Relaxed surfaces of Pb3Zr10B16 (P3m1)

Miller indices refer to the conventional cell with roughly a = 3.2 Å, c = 41.7 Å. A slab's termination, or an adsorbate's site, needn't be the most stable one. Unless it was free, the lattice is the bulk crystal's, which may come from another functional.

A (0001) slab (16 B, 3 Pb and 10 Zr atoms), relaxed in r2SCAN with the first 25 atoms held:
29
Lattice="3.1991 0 0 -1.5996 2.7705 0 0 0 53.5194" pbc="T T F"
B 1.6 0.924 11.839
B 0 1.847 11.843
Zr 0 0 13.607
B 1.6 0.924 15.38
B 0 1.847 15.38
Zr 0 0 17.153
B 1.6 0.924 18.916
B 0 1.847 18.916
Zr 0 0 20.679
B 1.6 0.924 22.447
B 0 1.847 22.446
Zr 0 0 24.215
B 1.6 0.924 25.983
B 0 1.847 25.982
Zr 0 0 27.75
B 1.6 0.924 29.515
B 0 1.847 29.513
Zr 0 0 31.277
B 0 1.847 33.05
B 1.6 0.924 33.052
Zr 0 0 34.822
B 1.6 0.924 36.591
B 0 1.847 36.59
Zr 0 0 38.284
Pb 1.6 0.924 40.845
Pb 0 1.847 7.413
Zr 0 0 10.152
Zr 0 0 43.391
Pb 0 1.847 46.115

A (10-16) slab (64 B, 12 Pb and 40 Zr atoms), relaxed in r2SCAN with the first 42 atoms held:
116
Lattice="3.1991 0 0 0 45.0221 0 0 0 25.2925" pbc="T T F"
B 1.6 5.686 11.302
B 0 13.277 11.337
B 0 43.117 11.268
B 1.6 20.877 11.375
Pb 1.6 31.002 11.423
Zr 0 3.702 11.508
Zr 1.6 11.296 11.544
Zr 1.6 41.129 11.471
Zr 0 18.891 11.58
B 1.6 1.722 11.715
B 0 9.312 11.749
B 0 39.149 11.678
B 1.6 16.903 11.784
Zr 1.6 27.863 12.163
B 1.6 38.803 12.535
B 0 1.381 12.573
B 1.6 8.972 12.608
B 0 16.564 12.643
Pb 1.6 34.089 12.65
Zr 0 6.988 12.813
Zr 1.6 14.574 12.846
Zr 0 36.893 12.77
Zr 1.6 44.424 12.781
Zr 0 22.109 12.858
Pb 1.6 24.83 12.946
B 1.6 5.003 13.019
B 0 42.435 12.984
B 0 12.594 13.053
B 1.6 20.193 13.091
B 1.6 42.094 13.842
B 0 4.663 13.877
B 1.6 12.254 13.912
B 0 19.854 13.95
Pb 0 29.979 13.998
Zr 0 40.106 14.046
Zr 1.6 2.679 14.083
Zr 0 10.273 14.118
Zr 1.6 17.868 14.155
B 0 0.699 14.29
B 1.6 8.289 14.324
B 1.6 38.126 14.253
B 0 15.88 14.359
Pb 1.6 36.506 7.05
Pb 1.6 26.869 7.5
Zr 0 24.01 7.616
Zr 1.6 1.368 7.735
Zr 0 39.135 7.671
Zr 0 8.937 7.77
Zr 1.6 16.526 7.803
B 1.6 7.13 8.027
B 0 44.593 7.995
B 0 14.72 8.056
B 1.6 22.306 8.052
Pb 0 31.943 8.634
B 0 6.713 8.706
B 1.6 14.297 8.733
B 1.6 44.169 8.673
B 0 21.876 8.753
Zr 0 42.226 8.943
Zr 1.6 4.764 8.974
Zr 0 12.353 9.008
Zr 1.6 19.928 9.045
B 0 2.735 9.171
B 1.6 10.314 9.203
B 0 17.896 9.238
B 1.6 40.236 9.155
Zr 0 28.83 9.545
Pb 0 35.167 9.701
B 1.6 2.397 9.99
B 0 9.982 10.023
B 0 39.877 9.971
B 1.6 17.566 10.059
Zr 1.6 37.963 10.136
Pb 0 25.848 10.213
Zr 0 0.442 10.265
Zr 1.6 8.021 10.297
Zr 0 15.603 10.328
Zr 1.6 23.124 10.295
B 1.6 43.471 10.432
B 0 6.027 10.462
B 1.6 13.616 10.496
B 0 21.224 10.519
Zr 0 26.808 14.797
B 0 37.792 15.111
B 1.6 0.384 15.159
B 0 7.976 15.193
B 1.6 15.565 15.228
Zr 1.6 5.937 15.399
Zr 0 13.528 15.435
Zr 1.6 21.007 15.427
Pb 0 32.952 15.35
Zr 1.6 35.829 15.369
Zr 0 43.356 15.373
B 0 3.982 15.602
B 1.6 11.57 15.637
B 1.6 41.397 15.58
B 0 19.18 15.715
Pb 0 23.589 15.996
B 1.6 3.596 16.31
B 0 11.184 16.346
B 0 41.012 16.281
B 1.6 18.781 16.385
Zr 0 1.804 16.647
Zr 1.6 39.19 16.616
Zr 1.6 9.394 16.684
Zr 0 16.959 16.716
Pb 1.6 28.923 16.845
B 0 37.131 16.897
B 0 7.314 16.985
B 1.6 14.898 17.018
B 1.6 44.746 16.952
Zr 1.6 25.9 17.108
B 1.6 7.129 17.433
B 1.6 36.954 17.358
B 0 44.565 17.401
B 0 14.715 17.472

A (01-11) slab (64 B, 12 Pb and 40 Zr atoms), relaxed in r2SCAN with the first 50 atoms held:
116
Lattice="3.1991 0 0 -1.5996 41.9326 0 0 0 27.9798" pbc="T T F"
B 0 5.521 11.666
B 1.6 19.686 11.653
Zr 0 33.577 11.659
B 0 1.992 11.899
B 1.6 16.162 11.887
Zr 0 28.497 11.996
B 1.6 12.634 12.12
Zr 0 25.042 12.224
Pb 1.6 39.591 12.186
B 1.6 9.11 12.354
Pb 1.6 36.276 12.406
Zr 0 21.506 12.458
B 1.6 5.582 12.587
Zr 0 17.986 12.692
B 1.6 2.048 12.821
Zr 0 14.459 12.925
B 1.6 26.868 13.029
Zr 0 10.931 13.159
B 1.6 23.335 13.263
Zr 0 7.412 13.392
B 1.6 19.806 13.496
Zr 0 3.874 13.626
B 1.6 16.283 13.73
Pb 0 31.175 13.669
Zr 0 0.424 13.854
B 1.6 12.755 13.963
B 0 26.93 13.95
B 1.6 9.232 14.197
B 0 23.398 14.184
B 1.6 5.704 14.43
B 0 19.869 14.418
Zr 1.6 33.76 14.424
B 1.6 2.175 14.664
B 0 16.345 14.651
Zr 1.6 28.68 14.76
B 0 12.817 14.885
Zr 1.6 25.225 14.989
Pb 0 39.774 14.951
B 0 9.293 15.118
Zr 1.6 21.689 15.223
Pb 0 36.46 15.17
B 0 5.765 15.352
Zr 1.6 18.169 15.456
B 0 2.231 15.586
Zr 1.6 14.642 15.69
B 0 27.051 15.793
Zr 1.6 11.114 15.923
B 0 23.518 16.027
Zr 1.6 7.595 16.156
B 0 19.989 16.261
B 1.6 26.437 7.849
Pb 0 30.847 7.857
B 1.6 19.52 8.333
B 0 26.495 8.357
B 1.6 15.897 8.569
B 0 19.577 8.84
Zr 1.6 33.36 8.948
B 1.6 8.955 9.029
B 0 15.905 9.08
Zr 1.6 28.329 9.114
B 1.6 5.381 9.247
Pb 0 36.057 9.339
B 1.6 1.752 9.525
B 0 9.009 9.54
Zr 1.6 24.836 9.527
B 0 5.404 9.771
Zr 1.6 21.369 9.762
Zr 1.6 17.803 9.929
B 0 1.774 10.024
Zr 1.6 14.248 10.231
B 0 26.694 10.247
Zr 1.6 10.799 10.46
Zr 1.6 7.265 10.639
B 0 23.16 10.559
B 0 19.648 10.74
Pb 1.6 30.941 10.79
Zr 1.6 3.671 10.869
B 0 16.081 10.977
Zr 1.6 0.162 11.174
B 1.6 26.748 11.154
B 0 12.579 11.255
B 0 9.08 11.442
B 1.6 23.218 11.438
Zr 1.6 4.077 16.368
B 0 16.483 16.494
Zr 1.6 0.62 16.667
B 0 12.94 16.74
B 1.6 27.102 16.668
B 1.6 23.572 16.944
B 0 9.395 16.967
Pb 1.6 31.374 16.994
B 1.6 20.024 17.147
Zr 0 34.033 17.057
B 0 5.893 17.182
B 0 2.412 17.42
B 1.6 16.552 17.378
Zr 0 28.785 17.487
B 1.6 12.998 17.647
Zr 0 25.411 17.702
B 1.6 9.438 17.857
Zr 0 21.855 17.943
B 1.6 5.96 18.073
Zr 0 18.346 18.109
Pb 1.6 40.068 18.186
B 1.6 2.497 18.3
Pb 1.6 36.562 18.265
Zr 0 14.836 18.411
Zr 0 11.283 18.645
Zr 0 7.748 18.819
B 1.6 23.696 18.823
Zr 0 4.296 19.058
B 0 23.724 19.328
Zr 0 1.055 19.474
B 1.6 13.125 19.526
B 0 13.162 20.029
Pb 0 40.733 21.144

A (10-10) slab (64 B, 12 Pb and 40 Zr atoms), relaxed in r2SCAN with the first 58 atoms held:
116
Lattice="3.1991 0 0 0 41.8409 0 0 0 27.0056" pbc="T T F"
B 1.6 1.747 11.194
B 1.6 5.288 11.194
B 1.6 8.824 11.194
B 1.6 12.356 11.194
B 1.6 15.892 11.194
B 1.6 19.423 11.194
B 1.6 22.96 11.194
B 1.6 26.5 11.194
Pb 1.6 30.754 11.194
Zr 0 0.058 12.118
Zr 0 3.516 12.118
Zr 0 7.061 12.118
Zr 0 10.588 12.118
Zr 0 14.123 12.118
Zr 0 17.658 12.118
Zr 0 21.186 12.118
Zr 0 24.73 12.118
Zr 0 28.193 12.118
Zr 0 33.283 12.118
B 1.6 1.752 13.041
B 1.6 5.288 13.041
B 1.6 8.824 13.041
B 1.6 12.355 13.041
B 1.6 15.891 13.041
B 1.6 19.422 13.041
B 1.6 22.958 13.041
B 1.6 26.499 13.041
Pb 1.6 35.928 13.041
Pb 1.6 39.249 13.041
B 0 1.747 13.965
B 0 5.288 13.965
B 0 8.824 13.965
B 0 12.356 13.965
B 0 15.892 13.965
B 0 19.423 13.965
B 0 22.96 13.965
B 0 26.5 13.965
Pb 0 30.754 13.965
Zr 1.6 0.058 14.888
Zr 1.6 3.516 14.888
Zr 1.6 7.061 14.888
Zr 1.6 10.588 14.888
Zr 1.6 14.123 14.888
Zr 1.6 17.658 14.888
Zr 1.6 21.186 14.888
Zr 1.6 24.73 14.888
Zr 1.6 28.193 14.888
Zr 1.6 33.283 14.888
B 0 1.752 15.812
B 0 5.288 15.812
B 0 8.824 15.812
B 0 12.355 15.812
B 0 15.891 15.812
B 0 19.422 15.812
B 0 22.958 15.812
B 0 26.499 15.812
Pb 0 35.928 15.812
Pb 0 39.249 15.812
B 1.6 1.662 7.901
B 1.6 5.337 7.871
B 1.6 12.293 7.866
B 1.6 15.891 7.85
B 1.6 19.491 7.87
B 1.6 26.455 7.868
Pb 0 30.869 8.234
B 0 1.644 8.396
B 0 5.352 8.38
B 0 12.273 8.378
B 0 15.891 8.374
B 0 19.51 8.379
B 0 26.469 8.376
Zr 1.6 3.511 9.349
Zr 1.6 28.25 9.268
Zr 1.6 7.089 9.414
Zr 1.6 10.548 9.418
Zr 1.6 14.091 9.361
Zr 1.6 17.69 9.362
Zr 1.6 21.236 9.415
Zr 1.6 24.722 9.415
Zr 1.6 33.338 9.398
Zr 1.6 41.778 9.428
Pb 0 35.912 9.876
Pb 0 39.138 9.913
B 0 1.71 10.282
B 0 5.304 10.28
B 0 8.821 10.325
B 0 12.328 10.282
B 0 15.891 10.28
B 0 19.453 10.28
B 0 22.969 10.323
B 0 26.517 10.269
B 1.6 1.759 16.703
B 1.6 5.26 16.704
B 1.6 8.824 16.728
B 1.6 12.389 16.704
B 1.6 15.891 16.704
B 1.6 19.384 16.704
B 1.6 22.95 16.73
B 1.6 26.497 16.688
Pb 1.6 30.789 17.34
Zr 0 3.5 17.559
Zr 0 7.051 17.613
Zr 0 10.596 17.614
Zr 0 14.147 17.556
Zr 0 17.631 17.557
Zr 0 21.175 17.613
Zr 0 24.737 17.607
Zr 0 28.151 17.593
Zr 0 33.45 17.593
Zr 0 0.122 17.662
B 1.6 8.823 18.615
B 1.6 22.952 18.614
Pb 1.6 35.974 18.814
Pb 1.6 39.365 18.76
B 0 8.819 19.123
B 0 22.95 19.119

A (10-11) slab (64 B, 12 Pb and 40 Zr atoms), relaxed in r2SCAN with the first 51 atoms held:
116
Lattice="3.1991 0 0 1.5996 41.9326 0 0 0 28.3806" pbc="T T F"
B 1.6 12.024 11.887
B 3.199 26.197 11.899
Zr 1.6 41.624 11.996
B 1.6 15.552 12.12
Zr 3.199 3.142 12.224
B 1.6 19.075 12.353
Zr 3.199 6.68 12.458
Pb 3.199 35.605 12.522
B 1.6 22.605 12.587
Zr 3.199 10.199 12.691
Pb 3.199 38.92 12.742
B 1.6 26.137 12.821
Zr 3.199 13.726 12.925
B 1.6 1.321 13.029
Pb 1.6 30.381 13.102
Zr 3.199 17.253 13.158
B 1.6 4.85 13.263
Zr 3.199 20.773 13.391
B 1.6 8.378 13.496
Zr 3.199 24.31 13.626
B 1.6 11.901 13.729
Zr 3.199 27.765 13.854
B 3.199 1.255 13.95
B 1.6 15.429 13.963
B 3.199 4.788 14.184
B 1.6 18.952 14.196
Zr 3.199 32.844 14.191
B 3.199 8.317 14.418
B 1.6 22.481 14.43
B 3.199 11.841 14.651
B 1.6 26.013 14.664
Zr 3.199 41.441 14.76
B 3.199 15.369 14.885
Zr 1.6 2.959 14.988
B 3.199 18.892 15.118
Zr 1.6 6.497 15.223
Pb 1.6 35.422 15.287
B 3.199 22.422 15.352
Zr 1.6 10.016 15.456
Pb 1.6 38.736 15.506
B 3.199 25.954 15.586
Zr 1.6 13.543 15.689
B 3.199 1.138 15.793
Zr 1.6 17.07 15.923
Pb 3.199 30.198 15.867
B 3.199 4.667 16.027
Zr 1.6 20.59 16.156
B 3.199 8.195 16.261
Zr 1.6 24.127 16.39
B 3.199 11.718 16.494
Zr 1.6 27.582 16.619
B 1.6 1.626 7.868
B 1.6 5.278 8.107
B 3.199 1.575 8.368
B 3.199 5.258 8.617
B 1.6 15.716 8.797
B 1.6 19.345 9.038
B 3.199 15.657 9.306
Zr 3.199 41.757 9.274
Zr 1.6 3.345 9.458
B 3.199 19.334 9.547
B 1.6 26.311 9.501
Pb 1.6 39.029 9.719
Zr 1.6 6.929 9.755
Zr 1.6 10.385 10.041
B 3.199 26.291 10.008
Zr 1.6 13.854 10.212
Pb 3.199 30.718 10.182
B 3.199 1.478 10.271
Zr 1.6 17.432 10.393
B 3.199 5.076 10.506
Zr 1.6 20.991 10.696
B 3.199 8.602 10.78
Zr 1.6 24.477 10.927
B 3.199 12.05 11.005
Zr 1.6 28.008 11.021
B 1.6 1.434 11.178
B 3.199 15.582 11.207
B 1.6 5.001 11.409
B 3.199 19.155 11.442
Zr 1.6 33.096 11.557
B 1.6 8.529 11.666
B 3.199 22.666 11.717
B 1.6 1.091 16.677
B 3.199 15.269 16.717
B 1.6 4.571 16.908
B 3.199 18.751 16.957
Zr 1.6 32.65 16.986
B 1.6 8.108 17.172
B 3.199 22.294 17.207
B 1.6 11.685 17.408
B 3.199 25.823 17.413
Zr 3.199 2.772 17.65
B 1.6 15.227 17.605
Zr 1.6 41.369 17.552
B 1.6 18.683 17.843
Zr 3.199 6.265 17.925
B 1.6 22.226 18.115
Zr 3.199 9.834 18.223
B 1.6 25.755 18.292
Zr 3.199 13.424 18.397
Pb 3.199 35.323 18.44
Zr 3.199 16.895 18.576
Pb 3.199 38.79 18.55
Zr 3.199 20.39 18.874
B 1.6 7.931 19.066
Zr 3.199 23.948 19.105
Pb 1.6 29.874 19.183
B 1.6 11.616 19.306
Zr 3.199 27.279 19.349
B 3.199 7.917 19.577
Zr 3.199 32.478 19.577
B 3.199 11.565 19.813
B 1.6 22.1 19.992
B 3.199 22.06 20.496
Pb 1.6 34.483 21.478

A (10-17) slab (80 B, 15 Pb and 50 Zr atoms), relaxed in r2SCAN with the first 51 atoms held:
145
Lattice="3.1991 0 0 1.5996 46.117 0 0 0 27.5322" pbc="T T F"
Zr 3.199 1.746 11.519
B 3.199 45.866 11.611
B 3.199 11.311 11.881
Pb 3.199 33.373 11.928
Zr 1.6 9.319 11.975
B 3.199 7.326 12.069
B 1.6 18.89 12.34
Zr 3.199 16.891 12.431
B 1.6 45.478 12.449
B 1.6 14.902 12.527
Zr 3.199 30.197 12.491
Zr 3.199 43.481 12.541
B 1.6 41.493 12.637
B 1.6 6.938 12.907
Zr 1.6 24.413 12.864
Zr 3.199 4.946 13.002
B 3.199 22.488 12.99
B 1.6 2.957 13.098
Pb 3.199 27.125 13.103
Pb 3.199 36.387 13.325
B 3.199 14.515 13.366
Zr 1.6 12.526 13.461
B 3.199 41.1 13.473
B 3.199 10.534 13.556
Zr 1.6 39.179 13.601
B 1.6 22.101 13.828
B 3.199 2.569 13.936
Zr 3.199 20.107 13.922
Zr 1.6 0.581 14.032
B 1.6 18.111 14.014
B 1.6 44.701 14.125
B 1.6 10.146 14.394
Pb 1.6 32.208 14.441
Zr 3.199 8.153 14.489
B 1.6 6.161 14.583
Zr 1.6 15.726 14.945
B 3.199 17.724 14.853
B 3.199 13.737 15.041
Zr 1.6 29.032 15.005
B 3.199 44.313 14.962
Zr 1.6 42.316 15.055
B 3.199 40.327 15.151
B 3.199 5.773 15.421
Zr 3.199 23.248 15.378
Zr 1.6 3.781 15.515
B 1.6 21.323 15.503
B 3.199 1.792 15.612
Pb 1.6 25.96 15.617
Pb 1.6 35.222 15.838
B 1.6 13.35 15.879
Zr 3.199 11.36 15.975
Zr 3.199 45.819 7.616
Zr 1.6 26.638 7.746
Pb 3.199 29.536 7.739
B 1.6 16.992 7.818
B 1.6 44.003 7.764
Pb 3.199 38.994 7.883
Zr 3.199 7.298 7.985
B 1.6 9.074 8.031
B 3.199 24.947 8.106
B 1.6 5.357 8.233
B 3.199 16.798 8.258
B 3.199 43.543 8.393
Zr 1.6 14.696 8.459
Zr 1.6 41.669 8.553
B 3.199 12.915 8.715
B 1.6 24.444 8.767
B 3.199 4.918 8.873
Zr 3.199 22.425 8.919
Zr 1.6 2.948 9.033
B 3.199 0.934 9.133
B 1.6 20.567 9.144
Pb 1.6 34.529 9.131
Zr 3.199 10.427 9.357
B 1.6 12.449 9.36
B 1.6 8.438 9.624
B 3.199 20.121 9.818
B 1.6 0.542 9.934
Zr 1.6 18.119 9.904
Zr 1.6 31.387 9.882
B 3.199 16.051 10.001
B 3.199 42.694 10.127
Zr 1.6 44.702 10.089
B 3.199 8.074 10.426
Zr 3.199 25.6 10.394
Pb 1.6 28.358 10.384
Zr 1.6 6.101 10.544
B 1.6 23.663 10.464
Pb 1.6 37.589 10.481
B 3.199 4.122 10.584
B 1.6 15.664 10.83
B 1.6 42.289 10.94
B 1.6 11.667 11.03
Zr 3.199 13.687 11.004
Zr 3.199 40.362 11.038
B 3.199 23.266 11.298
B 1.6 3.721 11.401
B 3.199 19.295 11.515
Zr 1.6 21.288 11.467
Zr 3.199 37.985 16.046
B 1.6 39.908 15.97
B 1.6 9.384 16.089
B 3.199 20.909 16.323
Zr 1.6 18.917 16.378
B 1.6 1.435 16.462
B 3.199 16.951 16.535
Zr 1.6 45.538 16.488
B 3.199 43.556 16.662
Zr 1.6 7.003 16.947
B 3.199 8.985 16.908
B 3.199 5.029 17.065
Pb 3.199 30.948 17.255
Zr 3.199 14.542 17.402
B 1.6 16.56 17.364
B 1.6 43.171 17.492
B 1.6 12.577 17.567
Zr 3.199 27.756 17.638
B 1.6 39.111 17.635
Zr 3.199 41.106 17.585
B 1.6 4.666 17.867
Zr 1.6 21.942 17.882
B 1.6 0.655 18.129
Zr 3.199 2.676 18.132
B 3.199 20.088 18.083
B 3.199 38.645 18.319
B 3.199 12.193 18.371
Zr 1.6 10.165 18.458
B 3.199 8.191 18.618
Pb 3.199 24.474 18.583
Pb 3.199 34.076 18.644
Zr 1.6 36.94 18.642
B 1.6 19.613 18.705
B 3.199 0.185 18.776
Zr 3.199 17.739 18.911
Zr 3.199 44.529 19.036
B 1.6 15.751 19.069
B 1.6 42.424 19.231
B 1.6 7.75 19.256
B 1.6 4.032 19.461
Zr 3.199 5.808 19.505
B 3.199 15.289 19.716
B 3.199 42.226 19.67
Zr 1.6 13.484 19.877
Zr 1.6 26.678 19.884
Pb 1.6 29.697 19.908

A (01-13) slab (64 B, 12 Pb and 40 Zr atoms), relaxed in r2SCAN with the first 41 atoms held:
116
Lattice="3.1991 0 0 -1.5996 42.6585 0 0 0 25.8313" pbc="T T F"
Zr 1.6 3.988 11.034
Zr 0 18.399 10.996
B 1.6 13.019 11.123
B 0 27.431 11.085
Pb 0 37.039 11.059
B 0 5.907 11.594
B 1.6 20.309 11.558
Zr 1.6 0.597 11.707
Zr 0 14.932 11.684
Zr 1.6 29.272 11.661
B 1.6 9.555 11.811
B 0 23.96 11.774
B 1.6 16.846 12.246
B 0 2.438 12.283
Zr 1.6 25.876 12.335
Zr 0 11.465 12.373
B 1.6 6.086 12.5
B 0 20.49 12.463
B 1.6 13.378 12.935
B 0 27.79 12.897
Zr 1.6 22.399 13.026
Pb 1.6 32.144 12.973
Zr 0 8.006 13.06
Pb 1.6 40.836 13.13
B 1.6 2.613 13.19
B 0 17.027 13.151
Zr 0 34.805 13.386
B 1.6 9.914 13.623
B 0 24.318 13.586
Zr 1.6 18.939 13.713
Zr 0 4.528 13.751
B 0 13.558 13.84
B 1.6 27.971 13.802
Pb 1.6 37.578 13.777
B 1.6 6.447 14.312
B 0 20.849 14.275
Zr 0 1.137 14.425
Zr 1.6 15.472 14.402
Zr 0 29.812 14.378
B 0 10.095 14.529
B 1.6 24.5 14.492
Pb 1.6 31.028 7.248
Pb 1.6 39.487 7.339
Zr 0 6.964 7.746
Zr 1.6 21.376 7.702
B 1.6 1.687 7.909
B 1.6 12.356 7.888
B 0 16.119 7.91
Zr 0 33.727 7.939
Pb 1.6 36.362 7.893
Zr 0 3.424 8.316
B 1.6 8.667 8.326
B 0 12.473 8.349
Zr 1.6 17.821 8.28
B 0 23.048 8.287
B 1.6 26.877 8.549
Zr 0 28.536 8.737
Zr 0 0.223 8.781
B 1.6 5.388 8.915
Zr 1.6 14.548 8.878
B 0 19.782 8.876
B 1.6 23.363 9.036
B 0 8.944 9.087
Zr 0 25.327 9.539
B 1.6 1.94 9.624
B 0 16.354 9.612
Zr 1.6 10.83 9.663
B 1.6 19.963 9.743
B 0 5.551 9.785
Pb 0 31.501 10.095
Pb 0 40.328 10.101
B 0 12.853 10.204
B 1.6 27.249 10.227
Zr 1.6 7.431 10.415
Zr 0 21.836 10.374
B 0 2.09 10.489
B 1.6 16.522 10.476
Zr 1.6 34.256 10.547
B 0 9.347 10.93
B 1.6 23.782 10.864
B 0 17.348 14.922
B 1.6 2.958 14.955
Zr 1.6 12.034 15.022
Zr 0 26.424 14.985
B 0 6.619 15.23
B 1.6 21.014 15.198
B 1.6 28.306 15.586
B 0 13.91 15.653
Zr 0 23.013 15.736
B 0 3.129 15.814
Zr 1.6 8.626 15.773
B 1.6 17.511 15.786
Zr 1.6 35.344 15.942
Pb 0 32.711 16.198
Pb 0 41.502 16.21
B 1.6 24.91 16.319
B 0 10.518 16.352
Zr 1.6 4.955 16.535
B 1.6 14.077 16.522
Zr 0 19.32 16.518
B 0 28.436 16.457
Pb 0 38.017 16.746
B 0 7.004 17.096
B 1.6 10.796 17.112
Zr 0 16.049 17.118
B 1.6 21.383 17.055
B 0 25.181 17.058
Zr 1.6 1.817 17.186
Zr 1.6 30.166 17.244
B 0 3.409 17.511
B 1.6 17.749 17.489
B 0 21.5 17.523
B 1.6 7.118 17.562
Zr 0 12.496 17.693
Zr 1.6 26.93 17.764
B 0 28.711 18.176

A (01-13) slab (64 B, 12 Pb and 40 Zr atoms), relaxed in r2SCAN with the first 44 atoms held:
116
Lattice="3.1991 0 0 -1.5996 42.6585 0 0 0 25.4733" pbc="T T F"
Zr 1.6 34.265 10.707
B 0 9.375 10.944
B 1.6 23.778 10.907
Zr 0 18.399 11.034
Zr 1.6 3.988 11.072
B 0 27.431 11.123
Pb 0 37.039 11.098
B 1.6 13.019 11.161
B 0 5.907 11.633
B 1.6 20.309 11.596
Zr 1.6 0.597 11.746
Zr 0 14.932 11.723
Zr 1.6 29.272 11.699
B 1.6 9.555 11.849
B 0 23.96 11.813
B 0 2.438 12.322
B 1.6 16.846 12.284
Zr 0 11.465 12.412
Zr 1.6 25.876 12.374
B 1.6 6.086 12.538
B 0 20.49 12.502
B 0 27.79 12.935
B 1.6 13.378 12.973
Pb 1.6 32.144 13.012
Zr 0 8.006 13.099
Zr 1.6 22.399 13.064
B 1.6 2.613 13.228
B 0 17.027 13.19
Pb 1.6 40.836 13.168
Zr 0 34.805 13.425
B 0 24.318 13.625
B 1.6 9.914 13.661
Zr 0 4.528 13.79
Zr 1.6 18.939 13.751
B 1.6 27.971 13.84
Pb 1.6 37.578 13.815
B 0 13.558 13.879
B 1.6 6.447 14.35
B 0 20.849 14.314
Zr 1.6 15.472 14.44
Zr 0 29.812 14.416
Zr 0 1.137 14.463
B 1.6 24.5 14.53
B 0 10.095 14.567
Pb 1.6 31.152 7.305
Pb 1.6 39.566 7.375
Zr 1.6 21.373 7.745
Zr 0 6.967 7.784
B 0 26.776 7.849
B 1.6 1.692 7.945
B 1.6 12.363 7.92
B 0 16.117 7.949
Pb 1.6 36.445 7.986
Zr 0 33.814 8.057
Zr 1.6 17.821 8.317
B 0 23.068 8.326
B 1.6 26.882 8.344
Zr 0 3.427 8.355
B 1.6 8.671 8.359
B 0 12.479 8.383
Zr 0 0.223 8.812
Zr 1.6 14.552 8.913
B 0 19.789 8.916
Zr 0 28.801 8.893
B 1.6 5.391 8.954
B 0 8.95 9.12
B 1.6 23.35 9.091
Zr 0 25.274 9.64
B 1.6 1.941 9.661
Zr 1.6 10.841 9.696
B 0 16.358 9.651
B 0 5.554 9.823
B 1.6 19.959 9.783
Pb 0 40.338 10.147
B 0 12.857 10.241
B 1.6 27.265 10.205
Pb 0 31.579 10.189
Zr 0 21.835 10.416
B 0 2.09 10.527
Zr 1.6 7.437 10.451
B 1.6 16.522 10.515
B 1.6 2.958 14.993
B 0 17.348 14.96
Zr 0 26.432 15.023
Zr 1.6 12.034 15.061
B 1.6 21.013 15.236
B 0 6.619 15.268
B 1.6 28.293 15.635
B 0 13.911 15.69
Zr 1.6 8.626 15.811
B 1.6 17.512 15.824
Zr 0 23.022 15.78
B 0 3.128 15.852
Zr 1.6 35.354 16.004
Pb 0 41.5 16.248
Pb 0 32.711 16.268
B 0 10.518 16.39
B 1.6 24.912 16.365
B 0 28.458 16.504
Zr 1.6 4.954 16.574
B 1.6 14.076 16.559
Zr 0 19.319 16.556
Pb 0 38.028 16.778
B 0 7.004 17.133
B 1.6 21.385 17.093
B 0 25.189 17.115
Zr 1.6 30.193 17.146
Zr 1.6 1.816 17.223
B 1.6 10.796 17.151
Zr 0 16.047 17.156
B 0 3.408 17.549
B 1.6 17.748 17.527
B 1.6 7.118 17.6
B 0 21.5 17.557
Zr 0 12.498 17.731
Zr 1.6 26.911 17.696
